Relaxed structures from a DFT study of Mn on Hf's site in free-standing monolayer 1T-HfS2

They can include metastable forms and reference structures, such as a clean host or a free molecule. Learned potentials proposed many of the starting structures, and made any amorphous part.

A slab (Hf35MnS72, charge +2, net moment 3 μB), relaxed in r2SCAN+rVV10:
108
Lattice="21.7999 0 0 -10.8999 18.8793 0 0 0 19" pbc="T T F"
S 12.719 13.505 7.947
S 1.721 0.998 8.029
S 5.489 1.085 7.998
S 16.338 1.083 8.029
S 3.681 4.215 8.001
S 7.33 4.233 8.039
S 18.054 4.264 7.959
S 5.444 13.631 8.034
S 9.104 13.611 8.019
S 3.625 16.784 8.037
S 7.266 16.786 7.968
S 20.117 1.038 8.059
S 9.084 1.052 8.072
S 12.713 1.065 8.071
S 0.013 4.128 8.087
S 10.925 4.215 8.088
S 14.528 4.218 8.102
S -1.827 7.33 8.103
S 1.811 7.322 8.081
S 5.45 7.342 8.071
S 12.73 7.348 8.124
S 16.345 7.347 8.12
S 9.112 7.354 8.085
S -3.644 10.483 8.108
S -0.003 10.483 8.082
S 3.626 10.48 8.071
S 7.276 10.479 8.064
S 10.916 10.473 8.093
S 14.535 10.481 8.115
S -5.466 13.634 8.095
S -1.823 13.637 8.08
S 1.806 13.631 8.067
S -7.32 16.832 8.078
S -3.653 16.79 8.076
S -0.011 16.783 8.072
S 10.954 16.91 8.053
Hf 19.765 3.247 9.229
Hf 12.693 15.496 9.216
Mn 10.85 18.853 9.322
Hf 18.18 0 9.393
Hf 3.702 0.106 9.36
Hf 1.942 3.156 9.365
Hf 9.088 15.747 9.386
Hf 7.304 0.003 9.516
Hf 12.697 3.147 9.529
Hf 16.269 3.132 9.54
Hf 5.524 3.191 9.452
Hf 9.106 3.157 9.51
Hf 0.009 6.276 9.516
Hf 3.652 6.326 9.519
Hf 7.286 6.31 9.508
Hf -1.798 9.449 9.517
Hf 1.816 9.439 9.512
Hf 9.073 9.424 9.522
Hf 5.454 9.457 9.498
Hf 10.845 12.526 9.527
Hf -3.617 12.6 9.512
Hf 0.006 12.591 9.522
Hf 3.629 12.59 9.495
Hf 7.252 12.602 9.459
Hf -1.819 15.735 9.509
Hf 1.817 15.73 9.497
Hf 5.456 15.737 9.451
Hf -5.462 15.751 9.507
Hf 0.016 18.877 9.502
Hf 3.639 18.861 9.468
Hf 10.908 6.299 9.553
Hf 14.521 6.296 9.578
Hf -3.654 6.358 9.57
Hf -5.45 9.441 9.553
Hf 12.712 9.43 9.572
Hf -7.222 12.538 9.56
S 9.195 17.894 10.737
S 18.245 2.112 10.837
S 10.952 14.745 10.825
S 3.719 2.148 10.855
S 7.272 2.11 10.924
S -1.819 5.118 10.88
S 1.819 5.151 10.907
S 5.464 5.246 10.925
S 3.635 8.383 10.949
S 1.825 11.535 10.944
S 5.463 11.556 10.923
S 9.062 11.563 10.946
S -7.381 14.747 10.869
S -3.663 14.708 10.946
S -0.001 14.694 10.944
S 3.66 14.7 10.912
S 7.311 14.729 10.872
S -1.826 17.838 10.948
S 1.836 17.832 10.928
S 5.51 17.845 10.877
S -5.532 17.88 10.9
S 10.903 2.089 10.955
S 14.542 2.068 10.956
S 9.078 5.244 10.959
S 12.713 5.232 10.99
S 16.364 5.223 10.972
S -3.617 8.393 10.993
S 0.005 8.358 10.951
S 7.261 8.402 10.951
S 10.886 8.398 10.986
S 14.54 8.398 11.002
S -1.816 11.541 10.956
S -5.443 11.555 10.988
S 12.703 11.563 10.962
S -9.373 18.566 11.049
S 0.493 1.478 11.053

A slab (Hf35MnS72, net moment 3 μB), relaxed in r2SCAN+rVV10:
108
Lattice="21.7999 0 0 -10.8999 18.8793 0 0 0 19" pbc="T T F"
S 10.9 4.192 8.05
S 14.539 4.192 8.049
S 12.719 7.344 8.05
S 1.697 0.979 8.112
S 5.423 1.039 8.054
S 9.076 1.04 8.061
S 12.724 1.039 8.061
S 16.377 1.038 8.053
S 20.103 0.979 8.111
S 0 4.19 8.059
S 3.611 4.176 8.052
S 7.261 4.192 8.05
S 18.189 4.176 8.051
S -1.811 7.338 8.07
S 1.811 7.338 8.071
S 5.439 7.34 8.06
S 9.08 7.344 8.05
S 16.361 7.34 8.058
S -3.629 10.492 8.073
S 0 10.49 8.078
S 3.63 10.492 8.074
S 7.263 10.5 8.062
S 10.9 10.496 8.052
S 14.536 10.5 8.061
S -5.451 13.642 8.074
S -1.817 13.636 8.081
S 1.817 13.636 8.081
S 5.451 13.643 8.075
S 9.089 13.664 8.056
S 12.711 13.664 8.056
S -7.271 16.783 8.063
S -3.64 16.779 8.075
S 0 16.776 8.076
S 3.64 16.779 8.074
S 7.271 16.783 8.062
S 10.9 16.919 8.114
Mn 0 0 9.493
Hf 3.592 0 9.494
Hf 7.251 0.001 9.499
Hf 10.9 0 9.501
Hf 14.549 0 9.499
Hf 18.207 0 9.494
Hf -1.796 3.11 9.492
Hf 1.795 3.111 9.493
Hf 5.436 3.139 9.482
Hf 9.079 3.145 9.486
Hf 12.721 3.145 9.485
Hf 16.363 3.14 9.48
Hf -3.625 6.279 9.494
Hf 0 6.278 9.508
Hf 3.626 6.28 9.496
Hf 7.263 6.29 9.485
Hf 10.9 6.293 9.482
Hf 14.537 6.291 9.484
Hf -5.45 9.439 9.498
Hf -1.816 9.435 9.511
Hf 1.816 9.435 9.512
Hf 5.45 9.44 9.5
Hf 9.084 9.444 9.487
Hf 12.716 9.445 9.486
Hf -7.274 12.599 9.499
Hf -3.637 12.59 9.514
Hf 0 12.586 9.519
Hf 3.637 12.589 9.515
Hf 7.275 12.599 9.499
Hf 10.9 12.602 9.485
Hf -5.464 15.741 9.513
Hf -1.822 15.735 9.516
Hf 1.82 15.735 9.515
Hf 5.462 15.74 9.513
Hf -9.104 15.767 9.496
Hf 9.102 15.769 9.496
S 0 1.959 10.874
S 3.626 2.095 10.928
S 7.258 2.101 10.923
S 10.9 2.103 10.925
S 14.543 2.101 10.923
S 18.173 2.095 10.927
S -1.811 5.214 10.935
S 1.81 5.214 10.936
S 5.447 5.236 10.922
S 9.083 5.244 10.92
S 12.718 5.244 10.919
S 16.353 5.236 10.921
S -3.637 8.378 10.935
S 0 8.381 10.945
S 3.636 8.378 10.936
S 7.271 8.388 10.926
S 10.9 8.391 10.921
S 14.53 8.388 10.924
S -5.462 11.539 10.938
S -1.821 11.534 10.949
S 1.82 11.534 10.95
S 5.462 11.54 10.939
S 9.089 11.543 10.925
S 12.711 11.543 10.925
S -7.291 14.704 10.94
S -3.642 14.688 10.949
S 3.641 14.688 10.949
S 7.29 14.704 10.94
S 10.9 14.691 10.931
S -5.48 17.841 10.94
S -1.826 17.84 10.939
S 1.826 17.84 10.939
S 5.48 17.842 10.939
S -9.205 17.901 10.875
S 9.204 17.901 10.875
S 0 14.688 10.951

A slab (Hf35MnS72, charge +1, net moment 2 μB), relaxed in r2SCAN+rVV10:
108
Lattice="21.7999 0 0 -10.8999 18.8793 0 0 0 19" pbc="T T F"
S 7.26 4.192 8.047
S 10.901 4.192 8.045
S 14.542 4.192 8.047
S 9.08 7.346 8.045
S 12.722 7.346 8.045
S 10.901 10.499 8.047
S 1.696 0.98 8.114
S 5.422 1.04 8.054
S 9.076 1.04 8.059
S 12.726 1.04 8.059
S 16.38 1.04 8.056
S 20.104 0.981 8.116
S 0.001 4.19 8.064
S 3.61 4.177 8.054
S 18.191 4.177 8.055
S -1.809 7.339 8.073
S 1.811 7.34 8.074
S 5.438 7.342 8.058
S 16.363 7.341 8.058
S -3.627 10.494 8.075
S 0.001 10.491 8.083
S 3.629 10.494 8.077
S 7.263 10.503 8.06
S 14.539 10.502 8.058
S -5.45 13.645 8.074
S -1.815 13.637 8.083
S 1.818 13.637 8.085
S 5.451 13.644 8.077
S 9.089 13.667 8.055
S 12.712 13.667 8.054
S -7.271 16.786 8.063
S -3.639 16.779 8.075
S 0.001 16.777 8.077
S 3.641 16.779 8.076
S 7.272 16.786 8.066
S 10.9 16.923 8.116
Mn 0.001 0.001 9.498
Hf 3.594 0.001 9.497
Hf 7.253 0.002 9.499
Hf 10.901 0.002 9.5
Hf 14.549 0.002 9.5
Hf 18.207 0.002 9.499
Hf -1.796 3.112 9.498
Hf 1.796 3.112 9.498
Hf 5.436 3.139 9.481
Hf 9.079 3.146 9.481
Hf 12.721 3.146 9.482
Hf 16.363 3.141 9.483
Hf -3.624 6.281 9.498
Hf 0.001 6.279 9.514
Hf 3.626 6.28 9.498
Hf 7.263 6.291 9.481
Hf 10.901 6.294 9.477
Hf 14.538 6.292 9.482
Hf -5.449 9.441 9.498
Hf -1.815 9.437 9.516
Hf 1.817 9.436 9.517
Hf 5.45 9.44 9.5
Hf 9.085 9.445 9.482
Hf 12.717 9.446 9.481
Hf -7.273 12.6 9.498
Hf -3.636 12.591 9.516
Hf 0.001 12.587 9.523
Hf 3.638 12.591 9.52
Hf 7.275 12.6 9.5
Hf 10.9 12.603 9.483
Hf -5.462 15.742 9.514
Hf -1.82 15.736 9.518
Hf 1.821 15.736 9.519
Hf 5.463 15.743 9.516
Hf -9.102 15.767 9.497
Hf 9.102 15.768 9.499
S 0.001 1.96 10.881
S 3.628 2.095 10.931
S 7.26 2.103 10.923
S 10.901 2.106 10.923
S 14.542 2.103 10.924
S 18.174 2.096 10.933
S -1.811 5.216 10.941
S 1.812 5.215 10.941
S 5.45 5.237 10.922
S 9.084 5.246 10.916
S 12.718 5.246 10.916
S 16.352 5.238 10.923
S -3.638 8.38 10.938
S 3.639 8.379 10.94
S 7.273 8.389 10.923
S 10.901 8.392 10.916
S 14.529 8.389 10.922
S -5.463 11.541 10.939
S 5.465 11.54 10.941
S 9.092 11.543 10.923
S 12.711 11.544 10.922
S -7.29 14.705 10.941
S 7.292 14.705 10.943
S 10.901 14.692 10.932
S -5.479 17.843 10.941
S -1.825 17.843 10.94
S 1.826 17.843 10.941
S 5.48 17.843 10.943
S -9.203 17.901 10.88
S 9.206 17.902 10.881
S 0 8.383 10.95
S -1.821 11.536 10.954
S 1.821 11.536 10.955
S -3.641 14.69 10.951
S 0 14.69 10.955
S 3.642 14.69 10.953

A slab (Hf35MnS72, charge +1, net moment 4 μB), relaxed in r2SCAN+rVV10:
108
Lattice="21.7999 0 0 -10.8999 18.8793 0 0 0 19" pbc="T T F"
S 7.26 4.191 8.049
S 10.899 4.191 8.047
S 14.539 4.191 8.045
S 18.189 4.176 8.048
S 9.079 7.344 8.049
S 12.719 7.344 8.047
S 10.899 10.496 8.049
S 1.696 0.978 8.109
S 5.423 1.038 8.053
S 9.075 1.039 8.061
S 12.723 1.038 8.059
S 16.377 1.037 8.051
S 20.104 0.978 8.108
S 0.001 4.189 8.057
S 3.611 4.176 8.052
S -1.81 7.338 8.069
S 1.811 7.338 8.071
S 5.439 7.34 8.06
S 16.361 7.34 8.056
S -3.628 10.492 8.073
S 0.001 10.49 8.08
S 3.629 10.492 8.076
S 7.262 10.499 8.061
S 14.537 10.5 8.058
S -5.451 13.643 8.074
S -1.816 13.636 8.083
S 1.817 13.635 8.083
S 5.45 13.641 8.075
S 9.088 13.663 8.054
S 12.711 13.664 8.053
S -7.271 16.783 8.061
S -3.64 16.778 8.076
S -0.001 16.775 8.077
S 3.639 16.777 8.073
S 7.271 16.783 8.06
S 10.9 16.92 8.111
Mn 0 -0.001 9.491
Hf 3.592 -0.001 9.493
Hf 7.251 0 9.5
Hf 10.9 0 9.501
Hf 14.549 0 9.497
Hf 18.207 0 9.491
Hf -1.797 3.11 9.489
Hf 1.795 3.111 9.491
Hf 5.436 3.138 9.481
Hf 9.079 3.144 9.485
Hf 12.721 3.144 9.482
Hf 16.363 3.139 9.477
Hf -3.625 6.279 9.492
Hf 0 6.277 9.508
Hf 3.626 6.279 9.496
Hf 7.262 6.29 9.485
Hf 10.9 6.293 9.48
Hf 14.537 6.291 9.481
Hf -5.45 9.439 9.497
Hf -1.816 9.435 9.513
Hf 1.816 9.434 9.515
Hf 5.45 9.439 9.501
Hf 9.084 9.444 9.485
Hf 12.716 9.445 9.484
Hf -7.274 12.599 9.498
Hf -3.637 12.589 9.516
Hf 0 12.586 9.522
Hf 3.637 12.588 9.518
Hf 7.275 12.599 9.499
Hf 10.9 12.602 9.482
Hf -5.464 15.741 9.514
Hf -1.822 15.734 9.519
Hf 1.82 15.734 9.517
Hf 5.462 15.74 9.512
Hf -9.104 15.766 9.494
Hf 9.102 15.768 9.495
S -0.001 1.957 10.872
S 3.625 2.093 10.928
S 7.257 2.101 10.924
S 10.901 2.104 10.925
S 14.543 2.101 10.921
S 18.174 2.094 10.925
S -1.812 5.212 10.934
S 1.81 5.212 10.936
S 5.447 5.235 10.923
S 9.083 5.244 10.92
S 12.718 5.243 10.917
S 16.353 5.235 10.919
S -3.638 8.377 10.935
S -0.001 8.38 10.946
S 3.637 8.377 10.939
S 7.272 8.387 10.926
S 10.901 8.391 10.92
S 14.529 8.387 10.923
S -5.463 11.538 10.938
S 5.463 11.539 10.941
S 9.09 11.543 10.925
S 12.71 11.543 10.923
S -7.292 14.704 10.94
S 7.291 14.705 10.94
S 10.9 14.692 10.929
S -5.481 17.842 10.94
S -1.826 17.841 10.941
S 1.827 17.841 10.94
S 5.481 17.842 10.938
S -9.207 17.901 10.874
S 9.205 17.901 10.874
S -1.821 11.533 10.952
S 1.82 11.534 10.954
S -3.643 14.688 10.951
S 0 14.688 10.955
S 3.642 14.689 10.951

A slab (Hf35MnS72, charge -1, net moment 4 μB), relaxed in r2SCAN+rVV10:
108
Lattice="21.7999 0 0 -10.8999 18.8793 0 0 0 19" pbc="T T F"
S 19.939 1.071 7.912
S 12.699 1.042 8.046
S 16.308 1.05 7.978
S 0.037 4.194 8.005
S 14.504 4.209 8.006
S 18.141 4.226 7.968
S -1.808 7.348 8.034
S 12.7 7.358 8.049
S 16.344 7.359 8.032
S 7.283 16.748 8.022
S 5.41 1.012 8.132
S 9.067 1.039 8.082
S 3.626 4.166 8.07
S 7.252 4.186 8.076
S 10.878 4.198 8.053
S 1.821 7.338 8.056
S 5.442 7.34 8.071
S 9.071 7.35 8.068
S -3.631 10.502 8.067
S 0.007 10.492 8.067
S 3.637 10.491 8.074
S 7.266 10.501 8.08
S 10.898 10.508 8.08
S 14.53 10.508 8.074
S -1.817 13.638 8.093
S 1.821 13.632 8.078
S 5.457 13.635 8.076
S -5.446 13.654 8.114
S 9.101 13.656 8.085
S 12.725 13.689 8.133
S -3.645 16.77 8.118
S -0.006 16.773 8.081
S 3.633 16.77 8.055
S 1.763 0.953 8.155
S -7.265 16.78 8.173
S 10.953 16.872 8.161
Hf 18.221 0.036 9.343
Hf 19.98 3.079 9.333
Hf 16.351 3.146 9.405
Mn -0.002 0 9.5
Hf 7.245 0 9.537
Hf 10.899 0 9.506
Hf 14.554 0 9.473
Hf 1.768 3.063 9.496
Hf 5.421 3.124 9.512
Hf 9.07 3.143 9.506
Hf 12.713 3.144 9.465
Hf -3.622 6.275 9.455
Hf -0.006 6.257 9.482
Hf 3.614 6.26 9.498
Hf 7.252 6.288 9.503
Hf 10.894 6.296 9.491
Hf 14.534 6.296 9.457
Hf -5.45 9.439 9.49
Hf -1.814 9.428 9.49
Hf 1.819 9.425 9.503
Hf 5.45 9.439 9.511
Hf 9.08 9.453 9.509
Hf 12.714 9.452 9.503
Hf -7.277 12.604 9.531
Hf -3.634 12.584 9.532
Hf 0.006 12.583 9.516
Hf 3.647 12.59 9.516
Hf 7.286 12.619 9.518
Hf 10.906 12.621 9.52
Hf -1.815 15.735 9.54
Hf 1.828 15.736 9.51
Hf 5.476 15.755 9.504
Hf 9.129 15.816 9.51
Hf -5.453 15.735 9.589
Hf -9.081 15.797 9.664
Hf -7.324 18.843 9.66
S -0.057 2.007 10.84
S 18.166 2.102 10.824
S 9.137 17.928 10.848
S 10.909 2.107 10.93
S 14.548 2.113 10.884
S -1.83 5.193 10.861
S 1.794 5.221 10.923
S 5.441 5.243 10.942
S 9.083 5.247 10.937
S 12.722 5.244 10.907
S 16.347 5.228 10.876
S -3.634 8.371 10.912
S -0.004 8.371 10.922
S 3.631 8.377 10.937
S 7.266 8.389 10.944
S 10.899 8.389 10.937
S 14.534 8.378 10.92
S -1.806 11.518 10.947
S 1.825 11.528 10.945
S 5.458 11.54 10.948
S 3.648 14.694 10.942
S 7.278 14.715 10.943
S 1.833 17.842 10.93
S 5.491 17.871 10.878
S 3.614 2.128 10.987
S 7.267 2.107 10.959
S -5.446 11.518 10.953
S 9.083 11.542 10.954
S 12.713 11.53 10.958
S -7.241 14.65 11.024
S -3.607 14.666 10.99
S 0.018 14.679 10.957
S 10.867 14.685 10.995
S -5.41 17.825 11.025
S -1.801 17.835 10.963
S -9.041 17.807 11.088

A slab (Hf35MnS72, charge -1, net moment 4 μB), relaxed in HSE06:
108
Lattice="21.8967 0 0 -10.9484 18.9631 0 0 0 19" pbc="T T F"
S 20.003 1.096 7.893
S 12.754 1.049 8.043
S 16.371 1.064 7.974
S 0.037 4.216 8.016
S 10.927 4.218 8.048
S 14.568 4.234 8.013
S 18.215 4.257 7.98
S 3.646 16.847 8.045
S 7.317 16.824 8.008
S 5.433 1.012 8.139
S 9.107 1.044 8.079
S 3.639 4.183 8.077
S 7.281 4.203 8.072
S -1.819 7.383 8.055
S 1.826 7.369 8.066
S 5.462 7.369 8.067
S 9.112 7.382 8.058
S 12.761 7.392 8.05
S 16.419 7.395 8.051
S -3.645 10.545 8.086
S 0.003 10.535 8.079
S 3.648 10.535 8.069
S 7.297 10.546 8.064
S 10.951 10.555 8.071
S 14.601 10.553 8.083
S -5.466 13.711 8.122
S -1.826 13.695 8.101
S 1.825 13.69 8.074
S 5.479 13.696 8.059
S 9.147 13.72 8.071
S 12.789 13.752 8.138
S -3.66 16.842 8.121
S -0.009 16.847 8.078
S 1.78 0.954 8.167
S -7.294 16.855 8.184
S 11.014 16.946 8.164
Hf 18.298 0.042 9.323
Hf 20.061 3.094 9.329
Hf 16.42 3.163 9.41
Mn -0.001 0.001 9.497
Hf 7.28 0 9.533
Hf 10.949 0 9.499
Hf 14.616 0.001 9.466
Hf 1.775 3.074 9.502
Hf 5.446 3.136 9.511
Hf 9.111 3.159 9.497
Hf 12.768 3.16 9.461
Hf -3.64 6.304 9.475
Hf -0.007 6.285 9.493
Hf 3.629 6.287 9.5
Hf 7.284 6.317 9.491
Hf 10.941 6.326 9.481
Hf 14.597 6.326 9.465
Hf -5.474 9.481 9.507
Hf -1.82 9.469 9.508
Hf 1.828 9.466 9.507
Hf 5.474 9.482 9.496
Hf 9.12 9.497 9.49
Hf 12.769 9.494 9.499
Hf -3.648 12.638 9.543
Hf 0.008 12.638 9.519
Hf 3.665 12.646 9.502
Hf -7.308 12.658 9.534
Hf 7.319 12.676 9.493
Hf 10.956 12.679 9.508
Hf -1.82 15.804 9.539
Hf 1.837 15.805 9.499
Hf 5.501 15.827 9.483
Hf 9.173 15.889 9.496
Hf -5.472 15.802 9.591
Hf -9.113 15.868 9.674
Hf -7.35 18.921 9.675
S -0.063 2.016 10.836
S 18.243 2.107 10.817
S 9.169 18.009 10.831
S 10.956 2.117 10.919
S 14.608 2.121 10.879
S -1.838 5.211 10.867
S 1.805 5.243 10.926
S 16.414 5.25 10.884
S 5.47 5.268 10.934
S 9.121 5.273 10.922
S 12.771 5.267 10.902
S -3.65 8.41 10.928
S 0.002 8.408 10.93
S 3.653 8.417 10.93
S 7.299 8.429 10.925
S 10.942 8.428 10.923
S 14.591 8.417 10.925
S 1.839 11.582 10.938
S 5.487 11.594 10.926
S 9.12 11.594 10.931
S 3.668 14.76 10.922
S 7.309 14.78 10.918
S 1.841 17.919 10.918
S 5.516 17.949 10.858
S 3.633 2.14 10.988
S 7.303 2.118 10.951
S -5.47 11.571 10.96
S -1.81 11.573 10.955
S 12.764 11.582 10.951
S -7.266 14.71 11.025
S -3.618 14.733 10.99
S 0.023 14.747 10.95
S 10.91 14.748 10.985
S -5.422 17.901 11.026
S -1.805 17.916 10.955
S -9.055 17.87 11.107

A slab (Hf35MnS72, charge -2, net moment 5 μB), relaxed in r2SCAN+rVV10:
108
Lattice="21.7999 0 0 -10.8999 18.8793 0 0 0 19" pbc="T T F"
S 1.859 1.074 8.044
S 19.941 1.073 8.046
S 7.269 4.197 8.042
S 10.9 4.193 8.041
S 14.532 4.196 8.043
S 9.082 7.343 8.042
S 12.719 7.343 8.042
S 10.9 10.486 8.042
S 10.9 16.732 8.045
S 5.461 1.043 8.056
S 9.087 1.04 8.057
S 12.714 1.04 8.058
S 16.339 1.043 8.059
S 0 4.21 8.061
S 3.633 4.208 8.057
S 18.167 4.208 8.059
S -1.808 7.349 8.076
S 1.808 7.349 8.076
S 5.444 7.349 8.058
S 16.356 7.349 8.058
S -3.625 10.493 8.075
S 0 10.491 8.086
S 3.625 10.493 8.075
S 7.258 10.49 8.058
S 14.542 10.49 8.058
S -5.439 13.638 8.075
S -1.814 13.633 8.086
S 1.814 13.634 8.086
S 5.439 13.639 8.076
S 9.073 13.628 8.057
S 12.728 13.629 8.057
S -7.254 16.774 8.06
S -3.631 16.77 8.075
S 0 16.772 8.075
S 3.632 16.771 8.076
S 7.254 16.775 8.061
Mn 0 0 9.503
Hf 3.543 0 9.5
Hf 7.233 0 9.499
Hf 10.9 0 9.5
Hf 14.568 0 9.501
Hf 18.257 0 9.502
Hf -1.771 3.068 9.502
Hf 1.771 3.068 9.501
Hf 5.423 3.131 9.469
Hf 9.075 3.139 9.477
Hf 12.725 3.139 9.478
Hf 16.377 3.131 9.471
Hf -3.616 6.263 9.501
Hf 0 6.262 9.532
Hf 3.616 6.263 9.5
Hf 7.256 6.289 9.478
Hf 10.9 6.293 9.473
Hf 14.544 6.29 9.478
Hf -5.45 9.44 9.5
Hf -1.819 9.428 9.523
Hf 1.819 9.428 9.523
Hf 5.45 9.439 9.5
Hf 9.081 9.451 9.478
Hf 12.719 9.451 9.478
Hf -7.284 12.616 9.5
Hf -3.644 12.59 9.522
Hf 0 12.586 9.526
Hf 3.644 12.59 9.523
Hf 7.284 12.616 9.5
Hf 10.9 12.618 9.469
Hf -5.477 15.748 9.53
Hf -1.825 15.74 9.522
Hf 1.825 15.74 9.522
Hf 5.477 15.748 9.532
Hf -9.129 15.811 9.501
Hf 9.128 15.812 9.501
S 3.647 2.105 10.94
S 7.269 2.108 10.924
S 10.9 2.107 10.925
S 14.531 2.109 10.925
S 18.154 2.105 10.942
S 5.461 5.24 10.925
S 9.086 5.246 10.913
S 12.714 5.246 10.914
S 16.339 5.241 10.926
S -1.827 5.251 10.945
S 1.828 5.251 10.944
S -3.642 8.39 10.943
S 3.643 8.39 10.943
S 7.275 8.386 10.925
S 10.9 8.388 10.914
S 14.525 8.386 10.925
S -5.455 11.53 10.942
S 5.456 11.53 10.943
S 9.092 11.53 10.925
S 12.708 11.53 10.925
S -7.266 14.671 10.943
S 7.266 14.671 10.944
S 10.901 14.669 10.941
S -5.438 17.837 10.942
S -1.813 17.839 10.942
S 1.813 17.839 10.943
S 5.439 17.836 10.945
S 0.001 2.147 10.958
S 0 8.394 10.959
S -1.819 11.536 10.958
S 1.819 11.536 10.959
S -3.631 14.683 10.957
S 0 14.686 10.958
S 3.631 14.682 10.958
S -9.04 17.806 10.957
S 9.041 17.805 10.958

A slab (Hf35MnS72, charge -2, net moment 5 μB), relaxed in HSE06:
108
Lattice="21.8967 0 0 -10.9484 18.9631 0 0 0 19" pbc="T T F"
S 1.886 1.088 8.043
S 20.012 1.09 8.039
S 14.593 4.217 8.047
S 10.948 10.531 8.05
S 10.949 16.786 8.039
S 5.489 1.048 8.067
S 9.127 1.046 8.067
S 12.767 1.047 8.063
S 16.407 1.048 8.06
S 0.001 4.23 8.063
S 3.653 4.231 8.066
S 7.302 4.217 8.052
S 10.947 4.213 8.051
S 18.245 4.231 8.061
S -1.817 7.383 8.078
S 1.818 7.382 8.081
S 5.47 7.382 8.067
S 9.121 7.375 8.052
S 12.773 7.375 8.05
S 16.426 7.382 8.063
S -3.642 10.54 8.079
S 0 10.538 8.09
S 3.642 10.539 8.081
S 7.29 10.535 8.066
S 14.606 10.535 8.064
S -5.464 13.699 8.08
S -1.823 13.694 8.091
S 1.822 13.694 8.09
S 5.463 13.697 8.08
S 9.111 13.684 8.063
S 12.785 13.685 8.063
S -7.285 16.85 8.065
S -3.647 16.847 8.082
S -0.001 16.847 8.08
S 3.645 16.845 8.078
S 7.286 16.848 8.06
Mn 0 0 9.498
Hf 3.559 0 9.505
Hf 7.265 0 9.507
Hf 10.948 0 9.503
Hf 14.631 0 9.5
Hf 18.337 0.001 9.498
Hf -1.78 3.082 9.5
Hf 1.779 3.082 9.502
Hf 5.447 3.145 9.475
Hf 16.449 3.146 9.469
Hf 9.115 3.154 9.484
Hf 12.781 3.154 9.48
Hf -3.633 6.292 9.5
Hf 0 6.29 9.529
Hf 3.632 6.292 9.506
Hf 7.288 6.317 9.485
Hf 10.948 6.321 9.481
Hf 14.608 6.318 9.481
Hf -5.474 9.482 9.501
Hf -1.827 9.47 9.522
Hf 1.826 9.47 9.523
Hf 5.474 9.481 9.505
Hf 9.121 9.493 9.483
Hf 12.775 9.493 9.481
Hf -3.66 12.646 9.523
Hf 0 12.642 9.527
Hf 3.66 12.646 9.523
Hf -7.316 12.672 9.503
Hf 7.316 12.671 9.504
Hf 10.948 12.674 9.473
Hf -5.501 15.818 9.531
Hf -1.834 15.81 9.524
Hf 1.833 15.81 9.523
Hf 5.5 15.818 9.528
Hf -9.169 15.881 9.5
Hf 9.168 15.881 9.499
S 3.662 2.115 10.941
S 7.301 2.119 10.927
S 10.949 2.116 10.925
S 14.596 2.118 10.921
S 18.233 2.115 10.936
S -1.837 5.278 10.939
S 1.835 5.278 10.941
S 5.485 5.264 10.927
S 9.126 5.269 10.917
S 12.771 5.269 10.915
S 16.412 5.264 10.922
S -3.658 8.428 10.939
S 3.657 8.429 10.943
S 7.307 8.424 10.927
S 10.948 8.426 10.916
S 14.59 8.424 10.924
S -5.479 11.581 10.94
S 5.478 11.582 10.942
S 9.132 11.581 10.925
S 12.764 11.581 10.924
S -7.297 14.734 10.94
S 7.296 14.736 10.939
S 10.947 14.734 10.938
S -5.461 17.914 10.943
S -1.82 17.917 10.943
S 1.821 17.917 10.94
S 5.46 17.915 10.937
S -0.001 2.177 10.96
S -0.001 8.432 10.954
S -1.827 11.588 10.955
S 1.826 11.588 10.955
S -3.647 14.747 10.955
S 3.647 14.748 10.954
S 0 14.751 10.955
S -9.065 17.874 10.961
S 9.063 17.875 10.958
